Relaxed point defects in SbH3K5I (Pmc21)

Each is one defect in a periodic cell, named by the atoms that it adds and removes. Nearby atoms may have rearranged, and its site needn't be the most stable one. Unless it was free, the lattice is the bulk crystal's, which may come from another functional.

K in place of one I atom (H18I5K31Sb6, charge -1, atomic moments summing to 0.3 μB), relaxed in r2SCAN+rVV10:
60
Lattice="0 -7.6099 7.6079 -10.2651 0 -7.6079 10.2651 -7.6099 -7.6079" pbc="T T T"
H -2.574 -5.753 -11.479
Sb 0.572 -9.033 -11.113
H 0.063 -10.443 -10.234
K -2.674 -7.551 -9.505
K 3.239 -7.571 -9.48
H 7.381 -9.572 -7.769
H -2.589 -9.491 -7.686
Sb 0.134 -5.783 -7.664
I -5.067 -5.439 -7.653
Sb 0.042 -13.302 -7.648
K 0.137 -9.461 -7.63
H -7.688 -1.872 -7.603
H 2.893 -9.52 -7.549
H 0.136 -4.509 -6.456
H -0.008 -12.078 -6.403
K 6.578 -11.804 -6.061
K -2.642 -11.502 -5.852
K -2.451 -3.893 -5.785
K 2.652 -15.121 -5.701
K 2.65 -11.347 -5.685
K -2.829 -7.682 -5.731
K 2.888 -7.549 -5.727
K -7.584 -3.837 -5.68
K 7.671 -8 -5.522
H 8.259 -10.565 -4.81
I -4.969 -1.961 -4.131
Sb 0.007 -9.46 -3.968
H -2.576 -5.736 -3.931
H 7.407 -13.442 -3.817
K 0.09 -13.267 -3.789
H 2.779 -13.236 -3.821
K 0.091 -5.783 -3.83
H 2.732 -5.657 -3.842
H -7.8 -5.627 -3.796
I 4.996 -9.398 -3.706
I -5.156 -9.444 -3.632
H 0.164 -10.643 -2.687
H -0.036 -3.115 -2.676
K 7.576 -11.246 -2.256
K -2.529 -11.416 -2.095
K -8.008 -7.518 -1.959
K -2.583 -3.797 -2.022
K 2.857 -11.423 -1.861
K -2.421 -7.502 -1.948
K 2.716 -7.5 -1.853
K -7.416 -3.769 -1.917
K 2.445 -3.825 -1.904
K 7.705 -15.16 -1.845
H -2.57 -9.58 -0.103
K 0.104 -9.496 -0.101
K -5.11 -9.359 -0.097
Sb 0.026 -5.792 -0.053
I 5.275 -13.23 0.03
H 2.753 -9.492 0.015
K -0.309 -2.329 0.614
K 2.859 -11.362 1.923
K -2.349 -7.614 1.943
K 2.604 -7.526 1.922
K -0.287 -5.015 3.436
Sb 0.032 -9.486 3.698

Sb in place of one K atom (H18I6K29Sb7, charge +2), loosely relaxed in r2SCAN+rVV10:
60
Lattice="0 -7.6099 7.6079 -10.2651 0 -7.6079 10.2651 -7.6099 -7.6079" pbc="T T T"
H -2.597 -5.658 -11.418
H 0.062 -10.883 -11.045
Sb -0.022 -9.178 -10.787
K -3.059 -7.561 -9.543
K 7.456 -7.555 -9.514
K 3.023 -7.521 -9.515
K -2.833 -3.73 -9.532
Sb -0.021 -13.077 -7.868
Sb -0.015 -9.427 -7.88
H -2.128 -9.439 -7.77
H 2.108 -9.424 -7.773
Sb -0.02 -6.313 -7.836
I -5.094 -5.673 -7.551
H 7.653 -9.428 -7.543
H -7.647 -1.83 -7.538
H -0.04 -12.825 -6.155
H -0.03 -6.328 -6.102
K 7.472 -11.434 -5.755
K -2.541 -11.331 -5.757
K 2.499 -11.335 -5.776
K -2.665 -7.636 -5.658
K 2.656 -7.626 -5.677
K 7.407 -7.502 -5.71
K -7.456 -3.828 -5.747
K -2.733 -3.786 -5.68
I -5.083 -9.508 -3.869
I 5.093 -9.522 -3.926
H 2.583 -13.256 -3.819
H 7.63 -13.265 -3.813
H -7.653 -5.651 -3.811
H -2.606 -5.69 -3.808
H 2.63 -5.696 -3.807
I -5.149 -1.901 -3.815
Sb -0.01 -9.392 -3.717
K -0.008 -13.149 -3.593
K 0.008 -5.643 -3.492
H 0.032 -3.062 -2.618
H -0.003 -10.604 -2.448
K 7.439 -11.371 -1.954
K -7.489 -3.766 -1.95
K 2.816 -11.33 -1.945
K -7.418 -7.569 -1.926
K -2.862 -7.552 -1.866
K 2.817 -7.554 -1.871
K -2.761 -3.743 -1.9
K 2.812 -3.738 -1.897
K 0.009 -1.764 -0.2
H -2.638 -9.515 0.006
H 2.654 -9.517 -0.006
I -5.187 -5.586 0.007
I 5.134 -13.195 0.05
K -0.003 -9.324 0.054
Sb 0.007 -5.667 0.078
H 0.019 -4.389 1.286
K 2.767 -11.389 1.941
K -2.852 -7.597 1.899
K 2.843 -7.611 1.921
K -7.423 -7.511 1.901
Sb 0.01 -9.481 3.713
K -0.004 -5.945 3.754

Sb in place of one K atom (H18I6K29Sb7, charge +4), loosely relaxed in r2SCAN+rVV10:
60
Lattice="0 -7.6099 7.6079 -10.2651 0 -7.6079 10.2651 -7.6099 -7.6079" pbc="T T T"
H -2.572 -5.695 -11.387
K -0.007 -5.9 -11.202
H 0.276 -11.027 -10.724
Sb -0.028 -9.343 -10.588
K -3.014 -7.595 -9.472
K 7.473 -7.552 -9.526
K -2.955 -3.775 -9.542
K 3.014 -7.589 -9.446
Sb -0.018 -12.483 -7.809
Sb 0.042 -6.474 -7.741
H -1.965 -9.463 -7.553
Sb -0.015 -9.453 -7.567
H 1.935 -9.482 -7.557
I -5.116 -5.642 -7.574
H 7.684 -9.361 -7.498
H -7.695 -1.759 -7.49
H -0.047 -12.882 -6.117
H -0.394 -6.145 -6.098
K -2.743 -11.367 -5.671
K 2.711 -11.4 -5.674
K 7.462 -11.427 -5.735
K -2.891 -7.511 -5.665
K 2.88 -7.506 -5.667
K 7.299 -7.541 -5.651
K -7.449 -3.815 -5.719
K -2.785 -3.726 -5.64
Sb -0.002 -9.258 -4.523
H -0.108 -10.947 -4.156
I -5.109 -9.475 -3.858
H 7.612 -13.255 -3.798
I 5.078 -9.505 -3.835
H -2.601 -5.66 -3.79
H 2.626 -5.665 -3.785
H -7.665 -5.64 -3.79
I -5.123 -1.893 -3.764
H 2.558 -13.296 -3.742
K 0.007 -5.544 -3.534
H 0.01 -3.053 -2.596
K 7.372 -11.369 -1.964
K 2.89 -11.391 -1.901
K -7.433 -7.559 -1.927
K -2.942 -7.494 -1.861
K 2.846 -7.497 -1.857
K -7.384 -3.767 -1.938
K -2.774 -3.731 -1.874
K 2.799 -3.71 -1.874
H -2.565 -9.536 -0.099
H 2.554 -9.532 -0.086
K 0.004 -1.972 -0.135
I 5.155 -13.196 0.047
Sb -0.015 -5.698 0.043
I -5.191 -5.584 0.036
K -0.015 -9.263 0.239
H 0.023 -4.456 1.279
K -2.874 -7.575 1.895
K 2.833 -7.571 1.913
K 2.773 -11.339 1.966
K -7.28 -7.551 1.976
K -0.023 -5.929 3.704
Sb 0.002 -9.425 3.788

Sb in place of one K atom (H18I6K29Sb7, charge -2), loosely relaxed in r2SCAN+rVV10:
60
Lattice="0 -7.6099 7.6079 -10.2651 0 -7.6079 10.2651 -7.6099 -7.6079" pbc="T T T"
Sb -0.051 -9.648 -11.792
K 0 -5.923 -11.525
H -2.616 -5.751 -11.381
H -0.08 -9.563 -9.98
K -2.406 -7.695 -9.552
K 2.334 -7.741 -9.478
K 7.398 -7.63 -9.465
K 2.101 -11.382 -9.416
H 0.103 -3.956 -7.811
Sb -0.056 -13.721 -7.651
H -0.085 -11.908 -7.554
H 7.517 -9.6 -7.622
H 2.554 -9.537 -7.572
I -5.007 -5.8 -7.633
Sb 0.018 -5.752 -7.589
H -7.567 -2.001 -7.632
H -2.003 -9.502 -7.521
Sb -0.13 -9.372 -7.424
K 2.303 -11.439 -5.778
K 2.679 -3.907 -5.755
K -2.369 -11.511 -5.699
K 7.409 -11.454 -5.666
K 2.549 -7.693 -5.702
K 7.392 -7.668 -5.694
K -7.537 -3.885 -5.694
K -2.643 -3.88 -5.728
K -7.556 -0.078 -5.704
K -2.504 -7.62 -5.613
H 2.631 -13.385 -3.81
I -5.003 -9.624 -3.822
H -7.629 -5.777 -3.804
K 0.026 -5.712 -3.787
H 2.688 -5.743 -3.763
Sb -0.003 -1.969 -3.758
Sb 0.002 -9.508 -3.679
H -2.668 -5.728 -3.748
I -5.247 -1.999 -3.726
I 5.161 -9.596 -3.647
H 0.01 -3.178 -2.505
K 8.012 -11.451 -1.873
K 2.492 -11.446 -1.859
H 0.118 -9.782 -1.909
K -2.707 -7.675 -1.865
K 2.746 -7.703 -1.902
K -7.549 -7.637 -1.882
K 2.856 -3.859 -1.908
K -2.842 -3.841 -1.898
K -2.376 -11.421 -1.826
I 5.157 -13.203 -0.002
Sb -0.005 -5.774 -0.014
I -5.245 -5.691 -0.023
K -0.041 -1.95 -0.043
H -2.668 -9.486 0.106
H 2.694 -9.472 0.114
K 0.017 -9.198 0.475
H -0.048 -4.5 1.178
K -3.084 -7.647 1.953
K 3.058 -7.645 1.967
K -0.032 -5.942 3.703
H -2.683 -5.789 3.792

Sb in place of one K atom (H18I6K29Sb7, charge -4), relaxed in r2SCAN+rVV10:
60
Lattice="0 -7.6099 7.6079 -10.2651 0 -7.6079 10.2651 -7.6099 -7.6079" pbc="T T T"
Sb -0.038 -9.659 -11.741
K -0.013 -5.925 -11.522
H -2.674 -5.744 -11.39
K 7.384 -7.583 -9.465
K -2.435 -3.88 -9.462
K 2.4 -7.854 -9.397
K -2.397 -7.837 -9.396
K 2.152 -11.257 -9.33
H -0.006 -9.29 -8.893
Sb -0.046 -13.596 -7.659
H 3.689 -9.677 -7.739
H -7.583 -1.978 -7.691
H -3.754 -9.481 -7.609
Sb 0.026 -5.76 -7.57
I -5.091 -5.564 -7.635
H -0.028 -11.755 -7.435
Sb -0.001 -9.295 -7.126
K 2.518 -11.374 -5.826
K -2.522 -11.343 -5.818
K 2.852 -7.82 -5.848
K -2.756 -7.74 -5.82
K -2.571 -3.875 -5.75
K 2.719 -3.905 -5.758
K 7.496 -11.405 -5.677
K 7.505 -7.699 -5.678
K -7.624 -3.818 -5.683
K -7.638 -0.096 -5.677
K 0.027 -5.907 -3.902
I -5.137 -1.99 -3.909
H 2.657 -13.389 -3.799
H 7.567 -13.374 -3.816
I 5.126 -9.656 -3.775
H -7.583 -5.794 -3.843
H -2.687 -5.77 -3.813
H 2.711 -5.792 -3.805
Sb 0.02 -1.92 -3.824
I -5.086 -9.626 -3.672
Sb 0.043 -9.572 -3.592
H -0.082 -3.182 -2.621
K 2.576 -11.514 -1.857
H 0.052 -10.218 -1.947
K -2.718 -7.673 -1.897
K 2.936 -7.719 -1.906
K -7.576 -7.595 -1.877
K 2.702 -3.861 -1.938
K -2.927 -3.846 -1.913
K 7.954 -11.243 -1.712
H -0.004 -11.585 -0.414
H -2.668 -1.979 -0.097
K -0.034 -1.896 -0.058
I 5.127 -13.298 0.02
I -5.165 -5.847 0.003
Sb 0.001 -5.776 -0.043
H -2.622 -9.499 0.057
H 2.625 -9.493 0.087
K 0.041 -9.208 0.327
H -0.048 -4.458 1.129
K 3.121 -7.66 1.905
K -2.892 -7.641 1.935
K -0.029 -5.755 3.767

Sb in place of one K atom (H18I6K29Sb7, charge +1, atomic moments summing to 0.4 μB), loosely relaxed in r2SCAN+rVV10:
60
Lattice="0 -7.6099 7.6079 -10.2651 0 -7.6079 10.2651 -7.6099 -7.6079" pbc="T T T"
H -2.621 -5.654 -11.461
Sb -0.008 -9.295 -11.441
H -0.01 -10.895 -10.779
K -2.91 -7.577 -9.618
K 2.938 -7.537 -9.594
K -2.796 -3.749 -9.564
K 2.475 -11.331 -9.496
K 7.447 -7.569 -9.494
Sb 0.015 -6.194 -7.884
Sb -0.009 -13.481 -7.664
H -2.125 -9.253 -7.686
H 2.142 -9.227 -7.685
Sb 0.023 -9.091 -7.726
H 7.577 -9.512 -7.624
I -5.076 -5.717 -7.577
H -7.594 -1.918 -7.632
H 0.007 -12.302 -6.395
H 0.006 -5.862 -6.17
K -2.492 -11.327 -5.792
K 2.503 -11.321 -5.785
K 7.471 -7.58 -5.759
K 7.468 -11.402 -5.709
K -7.512 -3.805 -5.712
K -2.789 -3.794 -5.659
K -2.632 -7.622 -5.618
K 2.723 -7.596 -5.63
H 2.618 -13.273 -3.863
I -5.083 -9.498 -3.868
I 5.116 -9.525 -3.875
K -0.001 -13.272 -3.831
H 7.615 -13.269 -3.785
H -7.662 -5.656 -3.795
H -2.597 -5.706 -3.795
H 2.625 -5.699 -3.793
I -5.174 -1.947 -3.776
Sb 0.002 -9.541 -3.661
K 0.009 -5.698 -3.48
H 0.015 -3.077 -2.589
H 0.01 -10.635 -2.267
K 2.82 -11.368 -1.968
K 7.76 -11.329 -1.891
K -7.465 -7.562 -1.899
K 2.815 -7.603 -1.862
K -2.794 -3.775 -1.898
K 2.823 -3.772 -1.913
K -2.868 -7.579 -1.835
I 5.152 -13.188 0.015
H -2.664 -9.541 0.029
H 2.639 -9.544 0.015
I -5.219 -5.57 -0.004
K -0.01 -1.91 -0.032
K -0.018 -9.369 0.114
Sb -0.019 -5.781 0.068
H -0.017 -4.5 1.261
K -7.481 -7.595 1.845
K 2.796 -11.397 1.943
K -2.914 -7.588 1.928
K 2.827 -7.603 1.931
Sb -0.004 -9.494 3.743
K -0.023 -5.915 3.768

Sb in place of one K atom (H18I6K29Sb7, charge +3, atomic moments summing to 0.4 μB), loosely relaxed in r2SCAN+rVV10:
60
Lattice="0 -7.6099 7.6079 -10.2651 0 -7.6079 10.2651 -7.6099 -7.6079" pbc="T T T"
H -2.578 -5.701 -11.393
K -0.009 -5.896 -11.197
H 0.317 -11.011 -10.803
Sb -0.016 -9.326 -10.723
K -2.985 -7.603 -9.466
K 7.479 -7.535 -9.515
K -2.879 -3.783 -9.538
K 2.98 -7.586 -9.439
Sb -0.012 -12.655 -7.828
Sb 0.032 -6.347 -7.744
H -2.065 -9.435 -7.583
Sb -0.011 -9.434 -7.588
H 2.041 -9.44 -7.584
I -5.124 -5.64 -7.58
H 7.662 -9.388 -7.525
H -7.681 -1.781 -7.508
H -0.059 -12.955 -6.113
H -0.444 -6.104 -6.099
K -2.683 -11.351 -5.678
K 2.65 -11.366 -5.682
K 7.479 -11.409 -5.712
K -2.867 -7.536 -5.669
K 2.836 -7.527 -5.676
K 7.348 -7.546 -5.662
K -7.479 -3.802 -5.7
K -2.779 -3.751 -5.657
Sb -0.01 -9.217 -4.327
H -0.102 -10.922 -4.024
H 7.619 -13.253 -3.794
I -5.111 -9.492 -3.835
I 5.088 -9.507 -3.837
H -2.615 -5.662 -3.792
H 2.624 -5.665 -3.785
H -7.659 -5.639 -3.783
I -5.129 -1.887 -3.77
H 2.556 -13.287 -3.743
K 0.003 -5.561 -3.549
H 0.01 -3.047 -2.597
K 2.846 -11.38 -1.914
K 7.422 -11.349 -1.935
K -7.447 -7.543 -1.909
K -2.902 -7.521 -1.874
K 2.826 -7.525 -1.873
K -7.416 -3.748 -1.91
K -2.772 -3.739 -1.879
K 2.794 -3.716 -1.875
H -2.592 -9.533 -0.065
H 2.591 -9.521 -0.054
K -0.003 -1.911 -0.114
I 5.158 -13.196 0.045
Sb -0.012 -5.71 0.044
I -5.183 -5.591 0.045
K -0.011 -9.331 0.155
H 0.011 -4.451 1.266
K -2.858 -7.584 1.898
K 2.831 -7.583 1.919
K 2.772 -11.363 1.952
K -7.342 -7.544 1.972
K -0.02 -5.924 3.726
Sb -0.004 -9.439 3.764

Sb in place of one K atom (H18I6K29Sb7, charge -1, atomic moments summing to 0.5 μB), loosely relaxed in r2SCAN+rVV10:
60
Lattice="0 -7.6099 7.6079 -10.2651 0 -7.6079 10.2651 -7.6099 -7.6079" pbc="T T T"
Sb -0.027 -9.597 -11.775
K 0.007 -5.824 -11.417
H -2.628 -5.739 -11.359
H -0.025 -9.532 -10
K 2.177 -11.362 -9.457
K -2.484 -7.715 -9.529
K 2.518 -7.69 -9.497
K 7.451 -7.598 -9.466
K -2.58 -3.827 -9.462
H 0.024 -4.284 -8.505
Sb -0.032 -13.593 -7.604
H -0.02 -11.794 -7.556
H 7.563 -9.56 -7.605
I -5.053 -5.807 -7.599
H -7.597 -1.962 -7.613
H -2.046 -9.422 -7.463
H 2.227 -9.425 -7.487
Sb 0.018 -5.81 -7.548
Sb -0.014 -9.233 -7.401
K -2.43 -11.471 -5.706
K 2.43 -11.44 -5.717
K 7.448 -11.447 -5.661
K 7.445 -7.642 -5.679
K -7.522 -3.871 -5.69
K -2.768 -3.865 -5.663
K 2.782 -3.88 -5.681
K -2.623 -7.624 -5.577
K 2.72 -7.64 -5.59
H 2.638 -13.358 -3.771
H 7.599 -13.356 -3.79
I -5.053 -9.59 -3.795
H -7.637 -5.74 -3.789
K 0.019 -5.722 -3.767
Sb -0.009 -1.929 -3.794
Sb 0.011 -9.575 -3.681
I 5.158 -9.574 -3.685
H -2.657 -5.73 -3.729
H 2.678 -5.732 -3.734
I -5.231 -1.977 -3.682
H 0.01 -3.164 -2.561
H 0.028 -10.37 -2.077
K 2.653 -11.449 -1.874
K 8.01 -11.388 -1.86
K 2.753 -7.669 -1.85
K -7.516 -7.601 -1.877
K -2.802 -3.83 -1.87
K 2.811 -3.845 -1.881
K -2.755 -7.644 -1.821
I 5.154 -13.26 0.012
Sb -0.009 -5.854 -0.002
I -5.237 -5.637 0.014
K -0.025 -1.927 -0.038
H -2.693 -9.539 0.091
H 2.675 -9.541 0.087
K -0.005 -9.48 0.303
H -0.035 -4.558 1.167
K -7.531 -7.65 1.92
K 2.894 -7.659 1.967
K -2.981 -7.644 1.959
K -0.027 -5.908 3.711

Sb in place of one K atom (H18I6K29Sb7, charge -3, atomic moments summing to 0.4 μB), loosely relaxed in r2SCAN+rVV10:
60
Lattice="0 -7.6099 7.6079 -10.2651 0 -7.6079 10.2651 -7.6099 -7.6079" pbc="T T T"
Sb -0.033 -9.607 -11.623
K -0.005 -5.848 -11.439
H -2.682 -5.725 -11.379
K 7.401 -7.59 -9.458
K -2.542 -3.859 -9.49
K -2.514 -7.823 -9.403
K 2.535 -7.827 -9.408
K 2.312 -11.286 -9.343
H -0.047 -9.562 -9.081
H 3.724 -9.648 -7.699
Sb -0.036 -13.51 -7.593
H -3.746 -9.518 -7.588
Sb 0.016 -5.793 -7.571
I 5.138 -5.711 -7.591
I -5.116 -5.597 -7.614
H -7.617 -1.946 -7.638
H 0.004 -11.675 -7.411
Sb 0.002 -9.291 -7.251
K 2.594 -11.357 -5.819
K -2.583 -11.338 -5.809
K 2.845 -7.803 -5.832
K -2.769 -7.748 -5.804
K 7.485 -11.403 -5.656
K -2.66 -3.88 -5.715
K -7.612 -3.813 -5.66
K 7.499 -7.664 -5.647
K -7.609 -0.058 -5.641
K 0.021 -5.806 -3.862
I -5.14 -1.97 -3.882
H 7.569 -13.355 -3.793
H 2.665 -13.35 -3.78
I 5.136 -9.615 -3.76
H -7.592 -5.762 -3.81
H -2.68 -5.754 -3.796
H 2.702 -5.767 -3.797
I -5.115 -9.589 -3.671
Sb 0.021 -9.547 -3.702
H -0.08 -3.161 -2.618
H 0.052 -10.391 -2.142
K 2.671 -11.475 -1.878
K -2.732 -7.658 -1.895
K 2.903 -7.686 -1.895
K -7.563 -7.581 -1.862
K -2.904 -3.825 -1.877
K 2.701 -3.834 -1.899
K 7.837 -11.276 -1.727
H 0.043 -11.78 -0.755
H -2.627 -9.534 0.041
I -5.151 -5.834 0.02
Sb 0.009 -5.837 -0.023
H -2.623 -1.949 -0.041
K -0.022 -1.872 0.001
H 2.608 -9.522 0.06
K 0.02 -9.382 0.236
H -0.043 -4.521 1.141
K 2.798 -11.496 1.879
K -2.844 -7.65 1.94
K 2.996 -7.659 1.915
Sb -0.002 -9.501 3.791
K -0.028 -5.735 3.816

Sb in place of one H atom (H17I6K30Sb7, charge +2), loosely relaxed in r2SCAN+rVV10:
60
Lattice="0 -7.6099 7.6079 -10.2651 0 -7.6079 10.2651 -7.6099 -7.6079" pbc="T T T"
K 2.555 -7.662 -13.185
H -2.605 -5.774 -11.307
Sb 0.088 -9.345 -11.039
H -0.068 -10.8 -10.048
K -2.965 -7.705 -9.451
K -2.809 -3.779 -9.504
K 7.601 -7.734 -9.372
Sb 1.798 -7.847 -9.27
Sb -0.031 -6.028 -7.824
Sb -0.036 -13.427 -7.624
I -5.119 -5.701 -7.589
I 5.09 -5.734 -7.604
H -2.882 -9.575 -7.507
H 7.641 -9.585 -7.47
H -7.66 -1.927 -7.515
K -0.35 -9.717 -7.343
H -0.222 -12.222 -6.376
H 0.833 -5.968 -6.315
K 2.577 -11.237 -5.945
K 2.858 -7.619 -5.669
K -7.43 -3.861 -5.699
K -2.969 -11.469 -5.584
K -2.94 -7.667 -5.591
K 7.449 -7.633 -5.642
K -2.831 -3.82 -5.632
H 2.595 -12.901 -4.198
K 0.033 -13.193 -3.872
I 5.122 -9.756 -3.839
Sb -0.059 -9.35 -3.793
H -2.664 -5.719 -3.762
H 2.642 -5.749 -3.824
I -5.126 -1.889 -3.771
H 7.486 -13.366 -3.715
I -5.191 -9.527 -3.681
H -7.645 -5.702 -3.748
K -0.018 -5.706 -3.599
K 4.842 -13.671 -3.459
H -0.033 -10.676 -2.658
H -0.037 -3.12 -2.573
K 2.553 -11.496 -1.894
K 2.818 -7.657 -1.875
K -7.457 -3.801 -1.942
K 2.736 -3.824 -1.861
K -7.47 -7.607 -1.792
K -2.846 -7.602 -1.8
K -2.813 -3.841 -1.849
K 7.495 -11.46 -1.749
H -2.617 -9.604 0.029
H 2.626 -9.576 0.004
K 0.005 -9.513 0.036
K 0.015 -1.997 -0.021
Sb -0.011 -5.8 0.11
I -5.194 -5.716 0.221
H 0.064 -4.535 1.328
K -2.678 -7.746 1.922
K -2.714 -3.927 1.883
K 2.784 -11.392 1.955
K 2.781 -7.648 1.957
Sb -0.008 -9.5 3.793
K -0.015 -5.821 3.9

Sb in place of one H atom (H17I6K30Sb7, charge -2), relaxed in r2SCAN+rVV10:
60
Lattice="0 -7.6099 7.6079 -10.2651 0 -7.6079 10.2651 -7.6099 -7.6079" pbc="T T T"
Sb -0.035 -9.461 -11.469
K -0.038 -5.773 -11.51
H -2.684 -5.709 -11.435
H 0.142 -10.655 -10.2
K 2.883 -7.458 -9.618
K -2.783 -3.817 -9.555
K -2.592 -7.595 -9.461
K 6.939 -7.678 -9.406
H -7.702 -1.972 -7.661
Sb -0.07 -13.499 -7.633
H -2.281 -9.473 -7.574
K 0.398 -9.514 -7.563
Sb 4.428 -9.514 -7.608
Sb 0.013 -5.779 -7.576
I -5.121 -5.733 -7.609
H 0.296 -12.158 -6.565
H -0.041 -4.482 -6.403
K -2.534 -11.41 -5.753
K 7.002 -11.256 -5.799
K 7.029 -7.695 -5.821
K -7.673 -3.899 -5.795
K -2.693 -7.648 -5.7
K -2.718 -3.844 -5.75
K -7.641 -0.095 -5.741
K 2.94 -11.556 -5.562
K 2.961 -7.453 -5.498
I -5.188 -1.997 -4.333
H -7.724 -5.803 -3.907
H 2.575 -13.317 -3.806
H 7.43 -13.287 -3.821
I -5.112 -9.524 -3.841
Sb 0.019 -9.402 -3.788
H -2.737 -5.688 -3.803
K -0.089 -5.576 -3.702
H 2.576 -5.598 -3.691
I 5.146 -9.424 -3.222
H -0.082 -10.696 -2.612
H -0.256 -2.999 -2.636
K -7.405 -3.958 -2.068
K 2.612 -11.361 -1.889
K 7.687 -11.357 -1.894
K -7.647 -7.652 -1.932
K -2.733 -7.62 -1.914
K 2.765 -3.756 -1.906
K 2.674 -7.539 -1.804
K -3.309 -3.67 -1.789
H -2.625 -9.583 -0.067
H -2.385 -1.861 -0.059
I 5.15 -12.718 0.041
K -0.058 -9.545 0.013
H 2.53 -9.488 0.039
I -5.18 -6.238 -0.028
Sb -0.006 -5.85 -0.022
K -0.012 -1.996 0.003
H -0.255 -4.605 1.175
K 2.653 -11.382 1.93
K 2.776 -7.653 1.91
K -2.718 -7.638 1.906
Sb -0.019 -9.409 3.728
K -0.161 -5.69 3.821

Sb in place of one H atom (H17I6K30Sb7, charge +3, atomic moments summing to 0.4 μB), loosely relaxed in r2SCAN+rVV10:
60
Lattice="0 -7.6099 7.6079 -10.2651 0 -7.6079 10.2651 -7.6099 -7.6079" pbc="T T T"
H -2.736 -5.796 -11.332
Sb 0.057 -9.233 -11.047
H 0.095 -10.664 -10.032
K -3.108 -7.745 -9.489
K -2.867 -3.78 -9.5
K 7.627 -7.733 -9.389
Sb 1.806 -7.793 -9.272
Sb -0.032 -6.197 -7.804
Sb 0.001 -13.423 -7.634
I -5.101 -5.721 -7.566
I 5.058 -5.735 -7.649
H -7.657 -1.961 -7.552
H -2.836 -9.558 -7.516
H 7.65 -9.581 -7.489
K -0.32 -9.804 -7.294
H 1.151 -5.579 -6.696
H -0.27 -12.26 -6.363
K 2.529 -11.451 -5.772
K 7.397 -7.639 -5.694
K -7.413 -3.876 -5.715
K -7.679 -0.134 -5.655
K -3.059 -11.458 -5.597
K -2.947 -7.681 -5.568
K 2.897 -7.621 -5.603
K -2.885 -3.77 -5.607
K -0.147 -13.167 -3.886
H 2.455 -13.235 -3.926
I 5.089 -9.867 -3.846
Sb -0.025 -9.405 -3.788
H 2.657 -5.75 -3.826
H -2.644 -5.714 -3.788
H 7.536 -13.34 -3.726
I -5.177 -9.489 -3.65
H -7.646 -5.68 -3.745
I -5.162 -1.843 -3.735
K 0.002 -5.693 -3.638
K 4.924 -13.615 -3.512
H -0.078 -10.642 -2.551
H -0.039 -3.127 -2.605
K -7.409 -3.829 -1.941
K -2.808 -3.837 -1.865
K 2.748 -3.844 -1.863
K 2.53 -11.456 -1.823
K -7.476 -7.613 -1.813
K -2.835 -7.586 -1.798
K 2.79 -7.635 -1.831
K 7.539 -11.461 -1.742
K 0.016 -2.012 -0.087
H -2.613 -9.603 0.019
H 2.608 -9.581 0.033
K -0.009 -9.422 0.088
Sb -0.005 -5.78 0.092
I -5.21 -5.721 0.26
H 0.064 -4.516 1.31
K -2.698 -3.93 1.84
K -2.682 -7.738 1.915
K 2.871 -11.321 2.032
K 2.789 -7.625 1.969
Sb 0.002 -9.508 3.766
K 0 -5.839 3.867

Sb in place of one H atom (H17I6K30Sb7, charge +1, atomic moments summing to 0.4 μB), relaxed in r2SCAN+rVV10:
60
Lattice="0 -7.6099 7.6079 -10.2651 0 -7.6079 10.2651 -7.6099 -7.6079" pbc="T T T"
K 2.537 -7.688 -13.158
Sb -0.013 -9.6 -11.36
H -2.582 -5.753 -11.319
H -0.136 -10.933 -10.225
K -2.713 -7.678 -9.454
K -2.79 -3.789 -9.478
K 7.634 -7.726 -9.363
Sb 1.531 -7.817 -9.332
Sb -0.018 -13.44 -7.627
Sb -0.025 -5.85 -7.606
I -5.088 -5.737 -7.61
H -2.842 -9.561 -7.522
H 7.607 -9.596 -7.504
H -7.648 -1.93 -7.53
K -0.314 -9.751 -7.366
H -0.193 -12.235 -6.379
H 0.693 -5.625 -6.01
K 2.637 -11.207 -5.937
K 2.748 -7.51 -5.773
K 7.546 -11.512 -5.682
K -7.451 -3.893 -5.733
K -2.679 -3.874 -5.669
K -2.915 -11.448 -5.57
K 7.461 -7.667 -5.616
K -2.881 -7.641 -5.598
H 2.647 -12.894 -4.211
K 0.057 -13.18 -3.89
I -5.066 -1.982 -3.862
I 5.097 -9.692 -3.844
Sb -0.063 -9.377 -3.799
H -7.632 -5.71 -3.756
H 2.65 -5.738 -3.795
H 7.404 -13.417 -3.703
I -5.176 -9.522 -3.69
H -2.668 -5.73 -3.728
K -0.019 -5.73 -3.497
K 4.758 -13.841 -3.303
H -0.029 -10.682 -2.636
H -0.037 -3.106 -2.558
K -7.522 -3.692 -2.015
K 2.542 -11.554 -1.861
K 2.863 -7.686 -1.911
K 2.752 -3.819 -1.866
K 7.482 -11.436 -1.804
K -7.485 -7.576 -1.779
K -2.859 -7.605 -1.791
K -2.824 -3.846 -1.846
H -2.622 -9.584 0.028
H 2.644 -9.572 -0.001
K 0.014 -9.519 0.034
K 0.002 -2.044 0.05
I 5.159 -13.285 0.075
Sb -0.009 -5.835 0.09
I -5.195 -5.699 0.203
H 0.019 -4.58 1.318
K -2.691 -7.743 1.919
K 2.799 -7.649 1.937
K 2.745 -11.38 1.972
Sb 0.023 -9.463 3.833
K -0.021 -5.816 3.868
